Relaxed surfaces of Ti2Ge (I4/mmm)

Miller indices refer to the conventional cell with roughly a = 3.8 Å, c = 13.9 Å. A slab's termination, or an adsorbate's site, needn't be the most stable one. Unless it was free, the lattice is the bulk crystal's, which may come from another functional.

A (001) slab (16 Ge and 32 Ti atoms), relaxed in r2SCAN+rVV10:
48
Lattice="7.3625 0 0 -0.002 7.3625 0 0 0 26.935" pbc="T T F"
Ti 3.679 3.68 7.565
Ti 7.36 3.68 7.599
Ti 3.678 7.361 7.599
Ti 7.359 7.361 7.565
Ge 1.839 1.839 7.837
Ge 5.52 1.84 7.837
Ge 1.838 5.521 7.837
Ge 5.519 5.52 7.837
Ti 7.361 1.827 9.886
Ti 3.68 1.851 9.885
Ti 1.85 3.68 9.885
Ti 5.507 3.68 9.886
Ti 3.678 5.508 9.886
Ti 7.36 5.533 9.885
Ti 1.825 7.361 9.886
Ti 5.531 7.361 9.885
Ge 1.838 1.839 11.882
Ge 5.519 1.838 11.886
Ge 1.837 5.519 11.886
Ge 5.519 5.52 11.882
Ti -0.001 -0.001 12.437
Ti 3.68 3.681 12.437
Ti 7.359 3.679 12.429
Ti 3.677 7.36 12.429
Ti 1.839 1.84 14.498
Ti 5.522 1.842 14.506
Ti 1.84 5.523 14.506
Ti 5.519 5.521 14.498
Ge 3.682 0.001 15.049
Ge 0 3.682 15.049
Ge 0 0 15.053
Ge 3.68 3.681 15.053
Ti 1.84 0.012 17.049
Ti 0.012 1.84 17.049
Ti 3.668 1.84 17.05
Ti 1.839 3.669 17.05
Ti 5.521 3.693 17.049
Ti 3.692 5.522 17.049
Ti 7.349 5.521 17.05
Ti 5.519 7.35 17.05
Ge 0 0 19.098
Ge 3.681 -0.001 19.098
Ge -0.002 3.681 19.098
Ge 3.68 3.681 19.098
Ti 5.521 1.84 19.336
Ti 1.839 5.521 19.336
Ti 1.84 1.84 19.37
Ti 5.52 5.521 19.37

A (1 1 12) slab (40 Ge and 80 Ti atoms, net moment 3.9 μB), relaxed in r2SCAN+rVV10:
120
Lattice="10.4107 0 0 -2.6002 17.1784 0 0 0 27.992" pbc="T T F"
Ti 7.796 13.306 7.63
Ti 2.589 13.311 7.663
Ge -0.029 13.663 7.785
Ge 5.185 13.663 7.789
Ti 0.002 11.027 8.626
Ti 5.216 11.041 8.596
Ge 2.616 11.042 8.845
Ge 7.806 11.049 8.852
Ti 1.198 15.692 9.129
Ti 6.407 15.688 9.13
Ti -1.503 15.435 9.265
Ti 3.71 15.441 9.276
Ti 2.606 8.539 9.67
Ti 7.809 8.559 9.695
Ge 0.001 8.654 9.911
Ge 5.207 8.68 9.901
Ti 1.445 13.241 10.122
Ti 6.637 13.222 10.112
Ti -1.195 12.99 10.216
Ti 4.009 13.004 10.229
Ge 5.138 0.378 10.371
Ge 10.348 0.38 10.369
Ti -0.006 6.136 10.795
Ti 5.202 6.156 10.803
Ge 2.594 6.226 11.007
Ge 7.812 6.227 11.004
Ti 2.515 0.345 11.064
Ti 7.721 0.35 11.065
Ti 1.219 10.784 11.197
Ti 6.422 10.793 11.22
Ti -1.406 10.57 11.297
Ti 3.802 10.575 11.287
Ge 0.004 15.021 11.486
Ge 5.214 15.023 11.492
Ti 2.606 3.672 11.834
Ti 7.807 3.663 11.823
Ti 2.605 15.309 11.999
Ti 7.811 15.311 11.996
Ge -0.003 3.881 12.161
Ge 5.205 3.878 12.161
Ti 6.625 8.404 12.247
Ti 1.418 8.403 12.254
Ti -1.198 8.19 12.366
Ti 4.005 8.189 12.353
Ge 2.608 12.692 12.528
Ge 7.817 12.698 12.527
Ti 0.014 1.282 12.791
Ti 5.218 1.279 12.792
Ti 0.011 12.895 13.065
Ti 5.213 12.893 13.066
Ge 2.613 1.527 13.341
Ge 7.821 1.527 13.342
Ti 1.177 6.014 13.376
Ti 6.383 6.01 13.373
Ti 3.764 5.797 13.496
Ti 8.971 5.8 13.496
Ge 0.009 10.302 13.584
Ge 5.213 10.298 13.587
Ti -0.01 16.107 13.886
Ti 5.196 16.104 13.888
Ti 2.615 10.541 14.106
Ti 7.82 10.543 14.104
Ge 2.596 16.346 14.408
Ge 7.803 16.35 14.405
Ti 1.442 3.672 14.496
Ti 6.645 3.669 14.496
Ti 4.028 3.455 14.616
Ti 9.233 3.459 14.619
Ge 7.795 7.942 14.65
Ge 2.592 7.942 14.651
Ti 2.594 13.753 14.927
Ti 7.802 13.755 14.926
Ti -0.013 8.19 15.2
Ti 5.191 8.187 15.201
Ge 5.199 13.949 15.465
Ge -0.003 13.956 15.464
Ti 1.201 1.28 15.639
Ti 6.404 1.279 15.627
Ti 3.787 1.066 15.738
Ti 8.992 1.065 15.745
Ge 0 5.591 15.831
Ge 5.208 5.588 15.831
Ti 0 11.339 15.993
Ti 5.205 11.336 15.996
Ti 2.599 5.797 16.159
Ti 7.809 5.806 16.169
Ge 2.601 11.627 16.506
Ge 7.802 11.624 16.5
Ti -1.197 16.072 16.705
Ti 4.011 16.078 16.695
Ti 1.387 15.863 16.795
Ti 6.594 15.854 16.772
Ti 2.69 9.124 16.928
Ti 7.895 9.119 16.927
Ge 2.612 3.243 16.985
Ge 7.804 3.242 16.988
Ti 0.003 3.313 17.189
Ti 5.211 3.333 17.197
Ge 0.067 9.091 17.621
Ge 5.268 9.089 17.623
Ti -1.404 13.644 17.763
Ti 3.8 13.658 17.776
Ti 1.16 13.407 17.87
Ti 6.379 13.425 17.88
Ge -0.002 0.789 18.091
Ge 5.204 0.815 18.081
Ti 2.6 0.93 18.322
Ti 7.807 0.91 18.297
Ti -1.105 11.206 18.716
Ti 4.109 11.212 18.727
Ti 1.407 10.956 18.863
Ti 6.609 10.959 18.862
Ge -0.011 15.605 19.147
Ge 5.21 15.599 19.14
Ti 2.603 15.62 19.366
Ti 7.8 15.607 19.396
Ge 2.635 12.985 20.207
Ge 7.831 12.984 20.203
Ti 0.016 13.336 20.329
Ti 5.22 13.342 20.362

A (114) slab (24 Ge and 48 Ti atoms), relaxed in r2SCAN+rVV10:
72
Lattice="9.2182 0 0 2.9366 9.9879 0 0 0 26.1083" pbc="T T F"
Ge 0.856 2.499 7.54
Ge 2.325 7.493 7.54
Ti 8.921 0.124 7.585
Ti 10.389 5.118 7.585
Ti 2.853 0.679 7.656
Ti 4.322 5.673 7.656
Ge 6.057 3.666 7.822
Ge 7.525 8.66 7.822
Ti 3.439 3.293 7.912
Ti 4.907 8.287 7.912
Ti 5.596 1.111 8.438
Ti 7.064 6.105 8.438
Ti 8.021 3.071 9.394
Ti 9.489 8.065 9.394
Ge 7.687 0.447 9.811
Ti 1.145 0.861 9.774
Ge 9.156 5.441 9.811
Ti 2.613 5.855 9.774
Ge 3.707 1.629 10.046
Ti 1.743 3.405 9.98
Ge 5.175 6.623 10.046
Ti 3.211 8.399 9.98
Ti 4.917 3.984 10.324
Ti 6.386 8.978 10.324
Ti 5.778 1.016 11.557
Ti 7.247 6.01 11.557
Ti 8.937 1.522 11.939
Ge 6.958 3.38 11.856
Ti 10.406 6.516 11.939
Ge 8.426 8.374 11.856
Ti 9.561 4.018 12.081
Ge 3.003 4.522 12.107
Ti 11.029 9.012 12.081
Ge 4.472 9.516 12.107
Ti 2.683 1.899 12.474
Ti 4.152 6.893 12.474
Ti 5.062 3.96 13.634
Ti 6.531 8.954 13.634
Ge 4.742 1.336 14.002
Ti 7.403 1.841 14.027
Ge 6.211 6.33 14.002
Ti 8.871 6.835 14.027
Ti 8.026 4.337 14.17
Ti 9.495 9.331 14.17
Ge 0.788 2.478 14.252
Ge 2.256 7.472 14.252
Ti 1.967 4.843 14.551
Ti 3.436 9.837 14.551
Ti 2.828 1.874 15.784
Ti 4.296 6.868 15.784
Ti 6.003 2.454 16.128
Ge 4.039 4.23 16.062
Ti 7.471 7.448 16.128
Ge 5.507 9.224 16.062
Ti 5.133 0.004 16.334
Ge 7.808 0.418 16.298
Ti 6.601 4.998 16.334
Ge 9.276 5.412 16.298
Ti 8.943 2.788 16.714
Ti 10.411 7.782 16.714
Ti 2.15 4.748 17.67
Ti 3.618 9.742 17.67
Ti 4.307 2.566 18.196
Ti 5.775 7.56 18.196
Ge 1.689 2.193 18.286
Ge 3.157 7.187 18.286
Ti 3.424 0.186 18.452
Ti 6.575 0.74 18.523
Ti 4.892 5.18 18.452
Ti 8.043 5.734 18.523
Ge 6.889 3.36 18.568
Ge 8.358 8.354 18.568

A (118) slab (32 Ge and 64 Ti atoms), relaxed in r2SCAN+rVV10:
96
Lattice="10.4107 0 0 2.6051 12.6311 0 0 0 27.7338" pbc="T T F"
Ti 2.614 7.317 7.63
Ti 7.82 7.317 7.63
Ge 5.227 7.655 7.719
Ge 10.433 7.655 7.719
Ti 4.023 9.915 8.667
Ti 9.229 9.915 8.667
Ti 6.67 9.676 8.844
Ti 11.875 9.676 8.844
Ti 5.189 5.236 8.988
Ti 10.395 5.236 8.988
Ge 2.59 5.299 9.233
Ge 7.795 5.299 9.233
Ge 2.6 11.961 9.545
Ge 7.806 11.961 9.545
Ti 3.756 7.657 10.07
Ti 8.962 7.657 10.07
Ti 6.397 7.452 10.231
Ti 11.602 7.452 10.231
Ti 5.224 12.028 10.235
Ti 10.43 12.028 10.235
Ti 2.607 2.92 10.442
Ti 7.812 2.92 10.442
Ge 5.209 3.169 10.681
Ge 10.414 3.169 10.681
Ge 5.197 9.662 11.104
Ge 10.403 9.662 11.104
Ti 2.594 10.048 11.54
Ti 7.799 10.048 11.54
Ti 3.98 5.435 11.599
Ti 9.185 5.435 11.599
Ti 1.391 5.287 11.708
Ti 6.596 5.287 11.708
Ti 5.22 0.686 11.752
Ti 10.425 0.686 11.752
Ge 2.609 1.014 12.245
Ge 7.814 1.014 12.245
Ge 2.596 7.573 12.543
Ge 7.801 7.573 12.543
Ti 5.195 7.861 13.038
Ti 10.4 7.861 13.038
Ti 3.824 3.282 13.054
Ti 9.029 3.282 13.054
Ti 1.243 3.168 13.151
Ti 6.448 3.168 13.151
Ti 5.205 11.179 13.248
Ti 10.41 11.179 13.248
Ge 2.606 11.517 13.712
Ge 7.811 11.517 13.712
Ge 5.204 5.407 14.022
Ge 10.41 5.407 14.022
Ti 2.606 5.745 14.486
Ti 7.811 5.745 14.486
Ti 3.962 1.124 14.582
Ti 9.168 1.124 14.582
Ti 1.382 1.01 14.68
Ti 6.587 1.01 14.68
Ti 2.616 9.063 14.696
Ti 7.821 9.063 14.696
Ge 5.215 9.351 15.191
Ge 10.42 9.351 15.191
Ge 2.597 3.279 15.489
Ge 7.802 3.279 15.489
Ti 5.191 3.607 15.982
Ti 10.396 3.607 15.982
Ti 6.42 11.637 16.026
Ti 11.625 11.637 16.026
Ti 3.831 11.488 16.135
Ti 9.036 11.488 16.135
Ti 5.217 6.876 16.193
Ti 10.422 6.876 16.193
Ge 2.613 7.262 16.63
Ge 7.818 7.262 16.63
Ge 5.202 1.124 17.053
Ge 10.408 1.124 17.053
Ti 2.599 1.372 17.292
Ti 7.804 1.372 17.292
Ti 2.586 4.896 17.498
Ti 7.791 4.896 17.498
Ti 6.619 9.472 17.503
Ti 11.824 9.472 17.503
Ti 4.054 9.267 17.663
Ti 9.26 9.267 17.663
Ge 5.21 4.962 18.189
Ge 10.415 4.962 18.189
Ge 5.221 11.624 18.501
Ge 10.426 11.624 18.501
Ti 2.621 11.688 18.746
Ti 7.826 11.688 18.746
Ti 6.346 7.248 18.89
Ti 11.552 7.248 18.89
Ti 3.787 7.008 19.067
Ti 8.992 7.008 19.067
Ge 2.583 9.269 20.015
Ge 7.788 9.269 20.015
Ti 5.196 9.606 20.104
Ti 10.401 9.606 20.104

A (116) slab (24 Ge and 48 Ti atoms, net moment 7.6 μB), relaxed in r2SCAN+rVV10:
72
Lattice="10.4135 0 0 0 10.5845 0 0 0 25.4836" pbc="T T F"
Ti 5.207 0.346 7.63
Ti 0 0.362 7.607
Ge 2.608 0.716 7.631
Ge 7.805 0.716 7.631
Ti 1.296 2.985 8.376
Ti 3.968 2.985 8.377
Ti 6.445 2.985 8.377
Ti 9.117 2.985 8.376
Ge 0 5.243 8.827
Ge 5.207 5.268 8.853
Ti 2.594 9.025 9.204
Ti 7.819 9.025 9.204
Ti 2.593 5.449 9.519
Ti 7.821 5.449 9.519
Ge 0 9.219 9.488
Ge 5.207 9.208 9.497
Ti 1.281 0.977 10.074
Ti 3.916 0.974 10.079
Ti 6.498 0.974 10.079
Ti 9.133 0.977 10.074
Ge 2.612 3.215 10.71
Ge 7.802 3.215 10.71
Ti 0 6.901 10.844
Ti 5.207 6.893 10.868
Ti 0 3.648 11.1
Ti 5.207 3.657 11.104
Ge 2.6 7.344 11.266
Ge 7.813 7.344 11.266
Ti 1.29 9.624 11.869
Ti 3.907 9.62 11.869
Ti 6.507 9.62 11.869
Ti 9.124 9.624 11.869
Ge 0 1.345 12.438
Ge 5.207 1.34 12.429
Ti 2.602 5.042 12.598
Ti 7.811 5.042 12.598
Ti 2.602 1.704 12.886
Ti 7.811 1.704 12.886
Ge 0 5.401 13.045
Ge 5.207 5.406 13.055
Ti 1.29 7.706 13.614
Ti 3.907 7.71 13.615
Ti 6.507 7.71 13.615
Ti 9.124 7.706 13.614
Ge 2.6 9.986 14.217
Ge 7.813 9.986 14.217
Ti 0 3.097 14.384
Ti 5.207 3.088 14.38
Ti 0 10.429 14.639
Ti 5.207 10.437 14.616
Ge 2.612 3.53 14.774
Ge 7.802 3.53 14.774
Ti 1.281 5.769 15.41
Ti 3.916 5.771 15.405
Ti 6.498 5.771 15.405
Ti 9.133 5.769 15.41
Ti 2.593 1.297 15.964
Ti 7.821 1.297 15.964
Ge 0 8.111 15.995
Ge 5.207 8.122 15.987
Ti 2.594 8.306 16.28
Ti 7.819 8.306 16.28
Ge 5.207 1.477 16.631
Ge 0 1.503 16.657
Ti 1.296 3.761 17.108
Ti 3.968 3.761 17.106
Ti 6.445 3.761 17.106
Ti 9.117 3.761 17.108
Ge 2.608 6.03 17.853
Ge 7.805 6.03 17.853
Ti 0 6.384 17.876
Ti 5.207 6.4 17.854

A (1 1 10) slab (40 Ge and 80 Ti atoms, net moment 11.3 μB), relaxed in r2SCAN+rVV10:
120
Lattice="10.4135 0 0 5.2068 14.8455 0 0 0 29.1851" pbc="T T F"
Ti 5.207 5.78 7.64
Ti 10.414 5.75 7.668
Ge 2.595 6.115 7.746
Ge 7.819 6.115 7.746
Ti 2.608 3.574 8.778
Ti 7.805 3.574 8.778
Ge 5.207 3.621 9.029
Ge 10.414 3.603 9.031
Ti 3.91 8.125 9.017
Ti 6.503 8.125 9.017
Ti 9.174 8.117 9.025
Ti 11.653 8.117 9.025
Ti 5.207 1.182 10.037
Ti 10.414 1.156 10.017
Ge 5.207 10.203 9.99
Ge 10.414 10.212 10.031
Ge 2.605 1.31 10.243
Ge 7.809 1.31 10.243
Ti 3.923 5.759 10.168
Ti 6.49 5.759 10.168
Ti 9.125 5.753 10.19
Ti 11.702 5.753 10.19
Ti 7.799 10.234 10.713
Ti 13.029 10.234 10.713
Ti 7.81 13.649 11.22
Ti 13.017 13.649 11.22
Ge 7.817 7.777 11.341
Ge 13.01 7.777 11.341
Ti 1.296 3.417 11.438
Ti 9.117 3.417 11.438
Ti 3.911 3.432 11.452
Ti 6.502 3.432 11.452
Ge 5.207 13.857 11.533
Ge 10.414 13.86 11.533
Ti 5.207 8.1 11.818
Ti 10.414 8.096 11.828
Ti 5.207 11.291 12.351
Ti 10.414 11.289 12.379
Ge 5.207 5.54 12.562
Ge 10.414 5.527 12.569
Ti 1.291 1.14 12.67
Ti 9.123 1.14 12.67
Ti 3.914 1.151 12.671
Ti 6.499 1.151 12.671
Ge 7.807 11.6 12.886
Ge 13.02 11.6 12.886
Ti 2.605 5.776 13.081
Ti 7.808 5.776 13.081
Ti 7.811 9.051 13.638
Ti 13.016 9.051 13.638
Ge 2.602 3.24 13.811
Ge 7.812 3.24 13.811
Ti 6.489 13.696 13.944
Ti 9.118 13.697 13.944
Ti 11.709 13.697 13.944
Ti 14.338 13.696 13.944
Ge 5.207 9.324 14.135
Ge 10.414 9.322 14.144
Ti 5.207 3.517 14.306
Ti 10.414 3.508 14.312
Ti 5.207 6.775 14.873
Ti 10.414 6.767 14.879
Ge 5.207 0.962 15.041
Ge 10.414 0.96 15.05
Ti 6.489 11.433 15.241
Ti 9.118 11.432 15.241
Ti 11.709 11.432 15.241
Ti 14.338 11.433 15.241
Ge 2.605 7.043 15.374
Ge 7.809 7.043 15.374
Ti 2.604 1.233 15.547
Ti 7.81 1.233 15.547
Ti 2.601 4.507 16.104
Ti 7.812 4.507 16.104
Ge 7.807 13.529 16.299
Ge 13.02 13.529 16.299
Ti 3.916 9.143 16.515
Ti 6.497 9.143 16.515
Ti 9.121 9.132 16.514
Ti 11.706 9.132 16.514
Ge 10.414 4.744 16.623
Ge 5.207 4.757 16.616
Ti 5.207 13.838 16.834
Ti 10.414 13.84 16.806
Ti 5.207 2.188 17.357
Ti 10.414 2.183 17.367
Ti 3.91 6.866 17.747
Ti 6.503 6.866 17.747
Ti 9.118 6.851 17.733
Ti 11.709 6.851 17.733
Ge 5.207 11.272 17.652
Ge 10.414 11.269 17.652
Ge 2.61 2.507 17.845
Ge 7.803 2.507 17.845
Ti 7.81 11.48 17.965
Ti 13.017 11.48 17.965
Ti 2.592 0.049 18.472
Ti 7.822 0.049 18.472
Ge 7.811 8.973 18.942
Ge 13.016 8.973 18.942
Ti 3.918 4.53 18.995
Ti 6.495 4.53 18.995
Ti 9.13 4.525 19.017
Ti 11.697 4.525 19.017
Ti 10.414 9.102 19.149
Ge 5.207 0.071 19.154
Ge 10.414 0.081 19.195
Ti 5.207 9.127 19.168
Ti 1.296 2.158 20.168
Ti 3.968 2.167 20.16
Ti 6.446 2.167 20.16
Ti 9.117 2.158 20.168
Ge 5.207 6.68 20.154
Ge 10.414 6.663 20.156
Ti 2.599 6.709 20.407
Ti 7.815 6.709 20.407
Ge 2.612 4.169 21.439
Ge 7.801 4.169 21.439
Ti 5.207 4.533 21.517
Ti 10.414 4.503 21.545

A (1 0 11) slab (40 Ge and 80 Ti atoms), relaxed in r2SCAN+rVV10:
120
Lattice="7.3625 0 0 1.8478 21.4702 0 0 0 28.2534" pbc="T T F"
Ge 1.85 20.958 7.405
Ge 5.525 20.963 7.405
Ti 7.368 19.119 7.647
Ti 3.689 19.104 7.67
Ti 5.521 3.482 8.234
Ge 1.839 17.429 8.503
Ge 5.537 17.429 8.504
Ti 0.34 1.915 8.622
Ti 3.347 1.919 8.634
Ti 7.369 15.543 8.837
Ti 3.687 15.574 8.878
Ti 5.523 0.382 9.061
Ti 3.688 21.424 9.325
Ge 1.847 13.856 9.684
Ge 5.526 13.858 9.685
Ge 3.653 4.191 9.868
Ge 7.395 4.174 9.87
Ti 5.687 19.811 9.877
Ti 9.052 19.809 9.878
Ti 5.54 5.919 10.008
Ti 1.828 5.99 10.006
Ti 7.367 12.008 10.027
Ti 3.686 12.001 10.053
Ti 3.689 18.179 10.419
Ti 7.369 17.904 10.49
Ge 1.836 10.301 10.872
Ge 5.535 10.298 10.873
Ti 5.523 2.702 11.018
Ti 1.935 16.284 11.02
Ti 5.439 16.282 11.022
Ge 3.706 0.751 11.088
Ge 7.34 0.75 11.082
Ti 1.843 2.652 11.068
Ti 7.372 8.328 11.14
Ti 3.679 8.354 11.159
Ti 7.368 14.611 11.588
Ti 3.687 14.433 11.657
Ti 1.811 12.763 12.226
Ti 5.563 12.765 12.227
Ge 5.518 6.881 12.338
Ge 1.842 18.691 12.337
Ge 5.533 18.691 12.333
Ti 3.689 20.634 12.254
Ti 7.37 20.633 12.254
Ti 3.673 4.989 12.374
Ti 7.374 4.988 12.375
Ge 1.851 6.891 12.353
Ti 7.364 11.007 12.815
Ti 3.688 11.054 12.788
Ti 1.811 9.323 13.426
Ti 5.558 9.318 13.425
Ti 3.687 17.106 13.437
Ge 5.523 3.47 13.547
Ge 1.848 15.171 13.509
Ge 5.525 15.171 13.513
Ti 7.369 17.094 13.45
Ti 3.678 1.553 13.611
Ti 7.367 1.558 13.597
Ge 1.842 3.465 13.561
Ti 3.691 7.602 14.122
Ti 7.359 7.569 14.131
Ti 7.371 13.618 14.642
Ge 1.839 -0.001 14.744
Ge 5.525 0 14.74
Ge 1.845 11.705 14.692
Ge 5.526 11.701 14.706
Ti 3.683 13.612 14.656
Ti 1.876 5.847 14.827
Ti 5.492 5.852 14.828
Ti 1.848 19.534 14.815
Ti 5.528 19.547 14.802
Ti 3.686 4.164 15.437
Ti 7.362 4.116 15.464
Ge 1.836 8.28 15.9
Ge 5.532 8.29 15.915
Ti 3.676 10.182 15.877
Ti 7.377 10.181 15.879
Ge 3.693 17.95 15.915
Ge 7.364 17.95 15.92
Ti 1.877 2.407 16.027
Ti 5.486 2.405 16.026
Ti 1.846 16.007 15.998
Ti 5.527 16.007 15.999
Ti 7.363 0.738 16.596
Ti 3.682 0.56 16.665
Ti 3.678 6.843 17.112
Ti 7.37 6.816 17.094
Ti 1.844 12.518 17.185
Ti 5.527 12.468 17.235
Ge 3.71 14.42 17.17
Ge 7.344 14.419 17.164
Ti 3.599 20.357 17.233
Ti 7.459 20.359 17.23
Ge 1.851 4.869 17.38
Ge 5.514 4.872 17.379
Ti 1.846 18.461 17.833
Ti 5.529 18.736 17.762
Ti 3.683 3.163 18.225
Ti 7.363 3.17 18.2
Ti 1.859 9.18 18.247
Ti 5.51 9.251 18.244
Ge 3.654 10.996 18.383
Ge 7.397 10.979 18.385
Ti 3.845 16.831 18.374
Ti 7.21 16.829 18.376
Ge 1.84 1.314 18.568
Ge 5.524 1.313 18.568
Ti 1.847 15.217 18.927
Ti 5.526 14.789 19.191
Ti 1.848 21.067 19.374
Ti 5.529 21.097 19.416
Ti 3.347 13.255 19.63
Ti 7.702 13.252 19.618
Ge 3.696 19.212 19.75
Ge 7.361 19.212 19.749
Ti 5.529 11.688 20.019
Ti 1.846 17.536 20.583
Ti 5.53 17.522 20.606
Ge 3.685 15.683 20.847
Ge 7.372 15.678 20.847

A (103) slab (32 Ge and 64 Ti atoms, net moment 1.3 μB), relaxed in r2SCAN+rVV10:
96
Lattice="7.3625 0 0 -3.6748 18.0639 0 0 0 26.3575" pbc="T T F"
Ti -0.03 1.484 7.355
Ti 3.71 1.476 7.352
Ge 1.836 7.402 7.636
Ge 5.53 7.398 7.635
Ge 0.014 16.532 7.657
Ge 3.679 16.535 7.656
Ti 0.001 9.079 8.469
Ti 1.842 0.055 8.619
Ti 3.684 9.005 8.604
Ti 5.519 0.032 8.719
Ti 0.004 5.918 8.739
Ti 3.68 5.929 8.751
Ti -1.835 14.986 8.778
Ti 1.847 14.983 8.802
Ti 1.834 3.081 9.005
Ti 5.528 3.061 9.031
Ti -0.006 12.204 9.056
Ti 3.694 12.199 9.09
Ge -1.829 10.576 9.882
Ge 1.835 10.58 9.872
Ge 0.009 1.518 10.02
Ge 3.672 1.526 10.021
Ti 1.789 7.942 10.225
Ti 5.577 7.939 10.221
Ti -0.056 16.924 10.331
Ti 3.749 16.922 10.331
Ge 1.842 5.246 10.507
Ge 5.523 5.244 10.504
Ge 0.006 14.264 10.558
Ge 3.686 14.267 10.561
Ti 0.002 3.633 11.59
Ti 3.681 3.648 11.588
Ti -1.84 12.624 11.633
Ti 1.849 12.63 11.623
Ti 3.685 6.819 11.682
Ti 3.681 9.949 11.742
Ti 0.006 9.954 11.75
Ti 1.84 0.866 11.832
Ti 5.523 0.864 11.826
Ti 0 6.768 11.759
Ti -1.835 15.798 11.795
Ti 1.846 15.808 11.788
Ge 1.841 8.393 12.905
Ge 5.525 8.396 12.903
Ge 0.006 17.387 12.974
Ge 3.687 17.387 12.977
Ti 1.834 5.676 13.16
Ti 5.532 5.676 13.158
Ti 0.013 14.67 13.197
Ti 3.678 14.67 13.199
Ge 1.842 2.959 13.383
Ge 5.523 2.959 13.38
Ge 3.685 11.95 13.454
Ge 0.006 11.953 13.452
Ti 0 1.418 14.531
Ti 3.682 1.417 14.525
Ti 0.002 4.539 14.57
Ti 3.682 4.548 14.563
Ti -1.833 10.397 14.615
Ti 1.841 10.392 14.608
Ti 1.847 13.578 14.598
Ti -0.002 7.716 14.735
Ti 3.687 7.722 14.724
Ti -1.837 13.527 14.676
Ti -1.834 16.698 14.769
Ti 1.846 16.713 14.768
Ge 1.841 6.082 15.799
Ge 5.524 6.079 15.796
Ge 0.005 15.1 15.851
Ge 3.686 15.102 15.853
Ti 1.903 3.422 16.026
Ti 5.46 3.424 16.026
Ti 0.058 12.405 16.133
Ti 3.633 12.408 16.136
Ge 1.85 0.756 16.336
Ge 5.513 0.764 16.337
Ge 0.012 9.766 16.485
Ge 3.676 9.77 16.476
Ti 1.853 8.142 17.301
Ti 5.515 8.147 17.267
Ti 3.682 17.285 17.327
Ti 0.013 17.265 17.352
Ti 0.003 2.25 17.639
Ti 0 5.363 17.556
Ti 3.683 5.36 17.58
Ti -1.833 14.418 17.606
Ti 1.843 14.428 17.618
Ti 3.68 2.227 17.739
Ti -1.836 11.341 17.753
Ti 1.846 11.268 17.888
Ge 1.834 3.814 18.701
Ge 5.531 3.812 18.702
Ge 0.011 12.944 18.722
Ge 3.68 12.948 18.723
Ti 1.812 0.807 19.006
Ti 5.553 0.798 19.003

A (105) slab (24 Ge and 48 Ti atoms, net moment 0.5 μB), relaxed in r2SCAN+rVV10 with the first 34 atoms held:
72
Lattice="7.3625 0 0 1.8398 11.6547 0 0 0 29.1296" pbc="T T F"
Ge 1.834 9.915 11.868
Ge 5.515 9.916 11.866
Ti 3.676 2.776 12.057
Ti 7.357 2.777 12.054
Ti 1.819 7.242 12.307
Ti 5.532 7.245 12.306
Ti 1.835 0.057 12.557
Ti 5.517 0.055 12.559
Ge 1.836 4.571 12.748
Ge 5.517 4.572 12.746
Ti 3.676 8.71 13.444
Ti 7.355 8.684 13.427
Ge 3.675 1.167 14.126
Ge 7.356 1.169 14.124
Ti 3.675 5.685 14.312
Ti 7.356 5.683 14.315
Ti 5.5 10.149 14.565
Ti 1.849 10.152 14.564
Ti 1.835 2.962 14.817
Ti 5.516 2.964 14.815
Ge 1.834 7.48 15.004
Ge 5.516 7.478 15.006
Ti 3.673 11.592 15.685
Ti 7.356 11.618 15.702
Ge 3.673 4.076 16.382
Ge 7.355 4.075 16.384
Ti 3.674 8.59 16.573
Ti 7.355 8.592 16.57
Ti 3.69 1.405 16.822
Ti 7.34 1.402 16.823
Ti 1.833 5.871 17.073
Ti 5.515 5.87 17.075
Ge 1.834 10.386 17.264
Ge 5.515 10.387 17.261
Ge 1.824 3.899 7.388
Ge 5.527 3.914 7.384
Ti 5.546 0.888 7.938
Ti 1.806 0.979 7.898
Ti 3.676 5.615 8.164
Ti 7.356 5.616 8.184
Ti 3.689 2.671 8.751
Ti 7.346 2.735 8.847
Ge 1.83 7.039 9.513
Ge 5.52 7.04 9.514
Ti 5.53 11.55 9.867
Ti 9.184 11.576 9.888
Ti 1.91 4.332 10.079
Ti 5.44 4.338 10.086
Ti 3.676 8.823 10.344
Ti 7.356 8.838 10.307
Ge 1.846 1.668 10.481
Ge 5.506 1.681 10.489
Ti 3.674 5.842 11.18
Ti 7.357 5.81 11.167
Ti 5.515 2.807 17.929
Ti 1.833 2.854 17.962
Ge 3.68 6.973 18.699
Ge 7.349 6.978 18.698
Ti 3.674 11.45 18.792
Ti 7.355 11.451 18.786
Ti 3.692 4.336 19.07
Ti 7.338 4.337 19.069
Ti 1.839 8.724 19.165
Ti 5.51 8.736 19.176
Ge 3.672 1.599 19.582
Ge 7.358 1.6 19.583
Ti 1.832 5.901 20.393
Ti 5.516 5.957 20.445
Ti 1.834 2.964 20.945
Ti 5.514 2.96 20.949
Ge 3.68 4.612 21.717
Ge 7.349 4.611 21.718
